Relaxed structures: Fm-3m Au(110) on Pca21 ZrO2(110)

3 cells of Au(110) on 1 of ZrO2(110), with [1-1-2] along [001]; the film is strained by +2.6% and +1.0% in the plane and −2.1% along its normal. The learned potential PET-MAD placed the film on the substrate, for up to three pairs of terminations. DFT then relaxed up to 6 Å on each side of the interface, with the rest of the substrate held and the rest of the film rigid, and the same atoms of each slab alone.

The interface (Au24O40Zr20), relaxed in r2SCAN+rVV10:
84
Lattice="5.0854 0 0 0 7.3101 0 0 0 43.2" pbc="T T F"
O 1.215 3.359 7.222
O 3.441 0.464 7.255
O 3.852 3.262 7.429
Zr 5.019 1.582 7.703
Zr 0.037 4.946 7.671
O 0.856 6.869 7.764
O 3.312 5.369 8.584
Zr 2.553 3.383 9.007
Zr 2.57 7.21 9.02
O 1.28 1.692 9.332
O 0.772 4.556 9.444
O 3.845 1.618 9.452
O 1.264 6.861 10.825
O 3.262 3.972 10.873
O 3.811 6.755 10.988
Zr 0.03 1.262 11.139
Zr 5.068 5.088 11.283
O 0.712 3.098 11.739
O 3.252 1.59 12.191
Zr 2.551 6.93 12.703
Zr 2.551 3.395 12.828
O 0.709 0.697 13.049
O 1.272 5.247 12.954
O 3.814 5.114 13.082
O 3.252 0.184 14.532
O 1.272 3.077 14.499
O 3.814 2.944 14.627
Zr 0.008 4.796 14.753
Zr 0.008 1.261 14.878
O 0.709 6.601 15.39
O 3.252 5.098 15.843
Zr 2.551 3.129 16.355
Zr 2.551 6.904 16.48
O 1.272 1.446 16.606
O 3.814 1.312 16.734
O 0.709 4.205 16.701
O 3.252 3.693 18.184
O 1.272 6.585 18.151
O 3.814 6.452 18.279
Zr 0.008 0.994 18.405
Zr 0.008 4.769 18.53
O 0.709 2.799 19.043
O 3.263 1.291 19.499
Zr 2.539 6.622 19.982
Zr 2.552 3.115 20.108
O 1.264 4.963 20.242
O 0.738 0.42 20.367
O 3.807 4.819 20.403
O 1.272 2.825 21.783
O 3.318 7.119 21.823
O 3.789 2.661 21.889
Zr 5.076 1 22.197
Zr 5.049 4.501 22.151
O 0.73 6.29 22.71
O 3.284 4.792 23.331
Zr 2.474 2.826 23.567
O 1.303 1.128 23.736
Zr 2.502 6.727 23.661
O 3.761 1.092 23.996
O 0.725 3.798 23.986
Au 4.136 1.039 26.207
Au 0.766 3.569 26.166
Au 2.46 5.946 26.328
Au 1.568 1.097 27.439
Au 3.313 3.486 27.418
Au 4.998 5.953 27.503
Au 4.133 1.051 28.939
Au 0.759 3.497 28.901
Au 2.45 5.919 29.06
Au 1.59 1.077 30.339
Au 3.308 3.46 30.331
Au 4.992 5.91 30.366
Au 4.143 1.041 31.799
Au 0.753 3.478 31.799
Au 2.448 5.915 31.799
Au 1.6 1.04 33.164
Au 3.296 3.477 33.164
Au 4.991 5.913 33.164
Au 4.144 1.033 34.754
Au 0.754 3.47 34.754
Au 2.449 5.907 34.754
Au 1.602 1.033 35.936
Au 3.297 3.47 35.936
Au 4.992 5.906 35.936

The strained slab of Fm-3m Au(110) alone (Au24), relaxed in r2SCAN+rVV10:
24
Lattice="5.0854 0 0 0 7.3101 0 0 0 23.04" pbc="T T F"
Au 4.181 1.072 6.642
Au 0.802 3.508 6.639
Au 2.469 5.932 6.637
Au 1.631 1.061 7.829
Au 3.339 3.502 7.848
Au 5.006 5.937 7.832
Au 4.134 1.044 9.42
Au 0.762 3.473 9.423
Au 2.428 5.924 9.419
Au 1.59 1.041 10.764
Au 3.296 3.483 10.763
Au 4.973 5.916 10.757
Au 4.14 1.037 12.252
Au 0.75 3.474 12.252
Au 2.445 5.911 12.252
Au 1.597 1.036 13.618
Au 3.292 3.473 13.618
Au 4.988 5.909 13.618
Au 4.141 1.029 15.207
Au 0.751 3.466 15.207
Au 2.446 5.903 15.207
Au 1.599 1.029 16.39
Au 3.294 3.466 16.39
Au 4.989 5.902 16.39

The interface (Au24O40Zr20), relaxed in r2SCAN+rVV10:
84
Lattice="5.0854 0 0 0 7.3101 0 0 0 43.2" pbc="T T F"
O 2.822 5.507 6.934
Zr 2.353 3.627 7.701
O 3.853 1.583 7.804
O 1.371 1.667 7.822
Zr 2.623 7.285 7.865
O 0.573 4.38 7.964
O 1.244 6.842 9.321
Zr 0.017 1.344 9.439
O 3.165 4.057 9.404
O 3.82 6.774 9.497
Zr 0.008 5.056 9.76
O 0.665 3.089 10.283
O 3.212 1.618 10.648
Zr 2.52 6.98 11.236
Zr 2.534 3.383 11.365
O 0.701 0.701 11.543
O 1.275 5.254 11.473
O 3.812 5.104 11.589
O 3.252 0.184 13.038
O 1.272 3.077 13.005
O 3.814 2.944 13.133
Zr 0.008 4.796 13.259
Zr 0.008 1.261 13.384
O 0.709 6.601 13.896
O 3.252 5.098 14.348
Zr 2.551 3.129 14.861
Zr 2.551 6.904 14.986
O 1.272 1.446 15.112
O 3.814 1.312 15.24
O 0.709 4.205 15.207
O 3.252 3.693 16.69
O 1.272 6.585 16.657
O 3.814 6.452 16.785
Zr 0.008 0.994 16.911
Zr 0.008 4.769 17.036
O 0.709 2.799 17.548
O 3.252 1.297 18
Zr 2.551 6.637 18.513
Zr 2.551 3.102 18.638
O 1.272 4.954 18.764
O 0.709 0.403 18.859
O 3.814 4.821 18.892
O 1.271 2.786 20.314
O 3.24 7.203 20.345
O 3.814 2.64 20.43
Zr 5.081 4.498 20.544
Zr 5.082 0.962 20.661
O 0.646 6.291 21.236
O 3.182 4.784 21.57
Zr 2.553 2.866 22.199
Zr 2.571 6.565 22.337
O 1.294 1.121 22.393
O 0.634 3.858 22.515
O 3.796 1.073 22.563
O 3.892 6.187 23.916
Zr 0.064 0.529 24.004
O 3.155 3.562 23.992
O 1.299 6.218 23.994
Zr 4.987 4.394 24.271
O 0.386 2.386 24.826
Au 2.686 3.905 26.47
Au 1.094 6.319 26.514
Au 4.43 1.524 26.593
Au 3.644 6.391 27.672
Au 1.945 1.459 27.832
Au 0.167 3.976 27.769
Au 2.765 3.961 29.236
Au 4.505 1.521 29.324
Au 1.117 6.397 29.294
Au 0.247 3.962 30.645
Au 3.653 6.367 30.638
Au 1.962 1.53 30.683
Au 4.492 1.492 32.111
Au 2.797 3.929 32.111
Au 1.102 6.366 32.111
Au 1.949 1.494 33.476
Au 0.254 3.93 33.476
Au 3.644 6.367 33.476
Au 4.492 1.5 35.065
Au 2.797 3.937 35.065
Au 1.102 6.374 35.065
Au 1.951 1.501 36.248
Au 0.256 3.938 36.248
Au 3.646 6.374 36.248
